Relaxed structures from a DFT study of the reaction Ru(Me-amd)2(CO)2* → Ru(CH3NC(CH3)NCH2)(Me-amd)(CO)2* + H* on Ru(0001) precovered with 5.0 H per nm²

They can include metastable forms and reference structures, such as a clean host or a free molecule. Learned potentials proposed many of the starting structures, and made any amorphous part.

A slab (H8Ru100), relaxed in rev-vdW-DF2 with the first 50 atoms held:
108
Lattice="13.5531 0 0 -6.7765 11.7373 0 0 0 25" pbc="T T F"
Ru 0 1.565 6
Ru 2.711 1.565 6
Ru 5.421 1.565 6
Ru 8.132 1.565 6
Ru 10.842 1.565 6
Ru -1.355 3.912 6
Ru 1.355 3.912 6
Ru 4.066 3.912 6
Ru 6.777 3.912 6
Ru 9.487 3.912 6
Ru -2.711 6.26 6
Ru 0 6.26 6
Ru 2.711 6.26 6
Ru 5.421 6.26 6
Ru 8.132 6.26 6
Ru -4.066 8.607 6
Ru -1.355 8.607 6
Ru 1.355 8.607 6
Ru 4.066 8.607 6
Ru 6.776 8.607 6
Ru -5.421 10.955 6
Ru -2.711 10.955 6
Ru 0 10.955 6
Ru 2.711 10.955 6
Ru 5.421 10.955 6
Ru 1.355 0.782 8.138
Ru 4.066 0.782 8.138
Ru 6.777 0.782 8.138
Ru 9.487 0.782 8.138
Ru 12.198 0.782 8.138
Ru 0 3.13 8.138
Ru 2.711 3.13 8.138
Ru 5.421 3.13 8.138
Ru 8.132 3.13 8.138
Ru 10.843 3.13 8.138
Ru -1.355 5.477 8.138
Ru 1.355 5.477 8.138
Ru 4.066 5.477 8.138
Ru 6.777 5.477 8.138
Ru 9.487 5.477 8.138
Ru -2.711 7.825 8.138
Ru 0 7.825 8.138
Ru 2.711 7.825 8.138
Ru 5.421 7.825 8.138
Ru 8.132 7.825 8.138
Ru -4.066 10.172 8.138
Ru -1.355 10.172 8.138
Ru 1.355 10.172 8.138
Ru 4.066 10.172 8.138
Ru 6.777 10.172 8.138
Ru 0.003 1.567 10.267
Ru 2.712 1.564 10.274
Ru 5.416 1.567 10.265
Ru 8.128 1.568 10.272
Ru 10.844 1.567 10.271
Ru -1.357 3.912 10.275
Ru 1.356 3.912 10.252
Ru 4.068 3.912 10.277
Ru 6.785 3.912 10.264
Ru 9.481 3.915 10.269
Ru -2.712 6.257 10.267
Ru -0.001 6.259 10.27
Ru 2.712 6.26 10.269
Ru 5.422 6.258 10.271
Ru 8.133 6.26 10.272
Ru -4.065 8.606 10.277
Ru -1.362 8.611 10.271
Ru 1.355 8.604 10.263
Ru 4.073 8.607 10.257
Ru 6.779 8.605 10.27
Ru -2.709 10.949 10.268
Ru 5.42 10.95 10.268
Ru -5.426 10.957 10.27
Ru 0.003 10.956 10.268
Ru 2.711 10.954 10.276
Ru 1.358 0.757 12.335
Ru 4.067 0.778 12.349
Ru 6.765 0.787 12.348
Ru 5.44 3.138 12.349
Ru 8.137 3.136 12.336
Ru -1.374 5.489 12.333
Ru 4.09 5.475 12.334
Ru 6.775 5.479 12.33
Ru 9.484 5.479 12.335
Ru 0 7.825 12.344
Ru 8.122 7.816 12.335
Ru 1.33 10.164 12.348
Ru 6.8 10.17 12.334
Ru 9.476 0.788 12.37
Ru 12.219 0.77 12.369
Ru -0.007 3.134 12.375
Ru 2.714 3.125 12.376
Ru 10.83 3.155 12.351
Ru 1.357 5.482 12.372
Ru -2.709 7.808 12.355
Ru 2.711 7.826 12.37
Ru 5.447 7.81 12.358
Ru -4.081 10.18 12.352
Ru -1.346 10.172 12.353
Ru 4.074 10.164 12.376
H 8.103 0.013 13.427
H 4.076 2.346 13.435
H -1.337 2.353 13.431
H 1.351 3.918 13.449
H 1.36 7.042 13.449
H 4.076 8.594 13.439
H -2.716 9.389 13.421
H 4.095 11.73 13.429
